Relaxed surfaces of BaSrZrNbO6 (P4mm)

Miller indices refer to the conventional cell with roughly a = 4.1 Å, c = 8.2 Å. A slab's termination, or an adsorbate's site, needn't be the most stable one. Unless it was free, the lattice is the bulk crystal's, which may come from another functional.

A (100) slab with Sr2O4 beyond the crystal's formula (Ba6Nb6O40Sr8Zr6, net moment 0.5 μB), relaxed in r2SCAN:
66
Lattice="4.1222 0 0 0 16.5191 0 0 0 28.1666" pbc="T T F"
O 2.061 6.078 7.923
O 2.061 13.794 7.979
O 2.061 2.618 8.12
Ba 0 8.235 8.063
O 2.061 10.339 8.056
Sr 0 12.478 8.141
Sr 0 4.132 8.174
Zr 2.061 14.529 9.782
Nb 2.061 2.081 9.879
O 0 6.143 9.946
O 2.061 8.31 9.941
O 2.061 0.124 9.992
O 0 2.201 10.037
Zr 2.061 6.15 9.961
O 0 10.362 9.993
Nb 2.061 10.389 9.976
O 0 14.272 10.02
O 2.061 12.289 10.221
O 2.061 4.104 10.304
Sr 0 4.038 12.043
O 2.061 6.315 12.047
Sr 0 12.539 11.99
O 2.061 14.439 12.01
Ba 0 16.517 11.953
O 2.061 2.064 12.074
Ba 0 8.278 12.057
O 2.061 10.256 12.059
O 2.061 0.04 14.083
O 0 2.094 14.083
Nb 2.061 2.06 14.083
O 2.061 4.068 14.083
O 0 6.094 14.083
Zr 2.061 6.157 14.083
O 2.061 8.337 14.083
O 0 10.353 14.083
Nb 2.061 10.351 14.083
O 2.061 12.306 14.083
O 0 14.327 14.083
Zr 2.061 14.453 14.083
O 2.061 2.064 16.092
Sr 0 4.038 16.124
O 2.061 6.315 16.119
Ba 0 8.278 16.109
O 2.061 10.256 16.108
Sr 0 12.539 16.177
O 2.061 14.439 16.156
Ba 0 16.517 16.214
O 2.061 4.104 17.863
O 2.061 12.289 17.945
O 0 2.201 18.129
O 0 14.272 18.146
O 2.061 0.124 18.174
O 0 6.143 18.22
Zr 2.061 6.15 18.205
O 2.061 8.31 18.225
O 0 10.362 18.173
Nb 2.061 10.389 18.19
Nb 2.061 2.081 18.287
Zr 2.061 14.529 18.385
O 2.061 2.618 20.047
Sr 0 4.132 19.992
Sr 0 12.478 20.026
Ba 0 8.235 20.104
O 2.061 10.339 20.111
O 2.061 6.078 20.244
O 2.061 13.794 20.187

A (100) slab with Ba2O4 beyond the crystal's formula (Ba8Nb6O40Sr6Zr6), relaxed in r2SCAN:
66
Lattice="4.1222 0 0 0 16.5191 0 0 0 28.1666" pbc="T T F"
O 2.061 5.972 7.919
O 2.061 14.968 7.916
Ba 0 16.442 7.914
Ba 0 8.311 8.015
O 2.061 2.276 8.051
O 2.061 9.962 8.087
Sr 0 4.17 8.23
Zr 2.061 14.361 9.78
Zr 2.061 6.184 9.943
Nb 2.061 10.378 9.888
O 0 2.144 9.997
Nb 2.061 2.077 9.96
O 0 6.091 9.966
O 0 10.31 10.031
O 0 14.562 10.013
O 2.061 0.144 10.066
O 2.061 4.067 10.13
O 2.061 8.259 10.083
O 2.061 12.309 10.123
Sr 0 12.454 11.909
O 2.061 6.087 12.044
Ba 0 8.311 12.033
O 2.061 14.422 12.009
Ba 0 16.462 12.001
O 2.061 2.118 12.064
Sr 0 4.132 12.073
O 2.061 10.306 12.065
O 2.061 0.072 14.083
O 0 2.114 14.083
Nb 2.061 2.076 14.083
O 2.061 4.044 14.083
O 0 6.063 14.083
Zr 2.061 6.179 14.083
O 2.061 8.299 14.083
O 0 10.356 14.083
Nb 2.061 10.366 14.083
O 2.061 12.322 14.083
O 0 14.387 14.083
Zr 2.061 14.41 14.083
O 2.061 2.118 16.103
Sr 0 4.132 16.093
O 2.061 6.087 16.123
Ba 0 8.311 16.133
O 2.061 10.306 16.102
O 2.061 14.422 16.157
Ba 0 16.462 16.166
Sr 0 12.454 16.258
O 2.061 4.067 18.036
O 2.061 12.309 18.044
O 2.061 0.144 18.1
O 2.061 8.259 18.083
O 0 10.31 18.136
O 0 2.144 18.169
Nb 2.061 2.077 18.207
O 0 6.091 18.201
Zr 2.061 6.184 18.223
O 0 14.562 18.154
Nb 2.061 10.378 18.278
Zr 2.061 14.361 18.386
Sr 0 4.17 19.937
O 2.061 2.276 20.115
O 2.061 9.962 20.079
O 2.061 5.972 20.247
Ba 0 8.311 20.151
O 2.061 14.968 20.251
Ba 0 16.442 20.253

A (100) slab with O2 beyond the crystal's formula (Ba6Nb6O38Sr6Zr6, net moment 0.4 μB), relaxed in r2SCAN:
62
Lattice="4.1222 0 0 0 16.5191 0 0 0 28.1666" pbc="T T F"
O 2.061 6.035 7.924
Ba 0 8.253 8.017
O 2.061 10.025 8.049
O 2.061 2.543 8.103
Sr 0 4.126 8.188
Nb 2.061 10.39 9.841
Nb 2.061 2.053 9.868
O 0 14.45 9.893
O 2.061 0.097 10.028
O 0 2.189 10.047
O 0 6.093 9.967
Zr 2.061 6.157 9.95
O 2.061 8.284 10.047
O 0 10.326 10.038
Zr 2.061 14.441 10.027
O 2.061 12.355 10.117
O 2.061 4.072 10.267
Sr 0 12.253 11.906
Ba 0 0.078 11.977
Sr 0 4.099 12.017
O 2.061 6.229 12.049
Ba 0 8.274 12.022
O 2.061 14.455 11.982
O 2.061 2.045 12.083
O 2.061 10.38 12.064
O 2.061 0.031 14.083
O 0 2.105 14.083
Nb 2.061 2.084 14.083
O 2.061 4.065 14.083
O 0 6.106 14.083
Zr 2.061 6.168 14.083
O 2.061 8.344 14.083
O 0 10.382 14.083
Nb 2.061 10.355 14.083
O 2.061 12.361 14.083
O 0 14.417 14.083
Zr 2.061 14.43 14.083
O 2.061 2.045 16.084
Sr 0 4.099 16.15
O 2.061 6.229 16.117
Ba 0 8.274 16.144
O 2.061 10.38 16.103
Ba 0 0.078 16.19
O 2.061 14.455 16.185
Sr 0 12.253 16.26
O 2.061 4.072 17.899
O 2.061 0.097 18.138
O 0 2.189 18.119
O 2.061 8.284 18.12
O 0 10.326 18.129
O 2.061 12.355 18.05
Zr 2.061 14.441 18.139
O 0 6.093 18.2
Zr 2.061 6.157 18.216
Nb 2.061 2.053 18.299
Nb 2.061 10.39 18.326
O 0 14.45 18.274
Sr 0 4.126 19.979
O 2.061 2.543 20.064
Ba 0 8.253 20.15
O 2.061 10.025 20.118
O 2.061 6.035 20.242

A (100) slab with Ba2Sr2O4 beyond the crystal's formula (Ba8Nb6O40Sr8Zr6), relaxed in r2SCAN:
68
Lattice="4.1222 0 0 0 16.5191 0 0 0 28.1666" pbc="T T F"
O 2.061 6.12 7.858
O 2.061 14.38 7.858
Ba 0 0.01 7.988
O 2.061 2.145 7.995
Ba 0 8.27 7.988
O 2.061 10.404 7.995
Sr 0 4.153 8.218
Sr 0 12.413 8.218
O 2.061 0.047 9.913
O 0 6.157 9.93
Zr 2.061 6.195 9.896
O 2.061 8.307 9.913
O 0 14.417 9.93
Zr 2.061 14.455 9.896
O 0 2.121 9.974
Nb 2.061 2.105 9.954
O 2.061 4.114 9.985
O 0 10.38 9.974
Nb 2.061 10.364 9.955
O 2.061 12.374 9.985
Ba 0 0.037 12.038
O 2.061 2.112 12.005
O 2.061 6.16 12.01
Ba 0 8.297 12.038
O 2.061 10.371 12.005
O 2.061 14.42 12.01
Sr 0 4.15 12.091
Sr 0 12.41 12.091
O 2.061 0.039 14.083
O 0 2.125 14.083
Nb 2.061 2.099 14.083
O 2.061 4.107 14.083
O 0 6.112 14.083
Zr 2.061 6.188 14.083
O 2.061 8.298 14.083
O 0 10.384 14.083
Nb 2.061 10.359 14.083
O 2.061 12.367 14.083
O 0 14.372 14.083
Zr 2.061 14.447 14.083
Ba 0 0.037 16.128
Sr 0 4.15 16.076
Ba 0 8.297 16.128
Sr 0 12.41 16.076
O 2.061 2.112 16.161
O 2.061 6.16 16.157
O 2.061 10.371 16.161
O 2.061 14.42 16.157
O 0 2.121 18.192
Nb 2.061 2.105 18.212
O 2.061 4.114 18.182
O 0 6.157 18.237
O 0 10.38 18.192
Nb 2.061 10.364 18.212
O 2.061 12.374 18.182
O 0 14.417 18.237
O 2.061 0.047 18.253
Zr 2.061 6.195 18.27
O 2.061 8.307 18.253
Zr 2.061 14.455 18.27
Sr 0 4.153 19.949
Sr 0 12.413 19.949
Ba 0 0.01 20.179
O 2.061 2.145 20.172
Ba 0 8.27 20.179
O 2.061 10.404 20.172
O 2.061 6.12 20.308
O 2.061 14.38 20.308
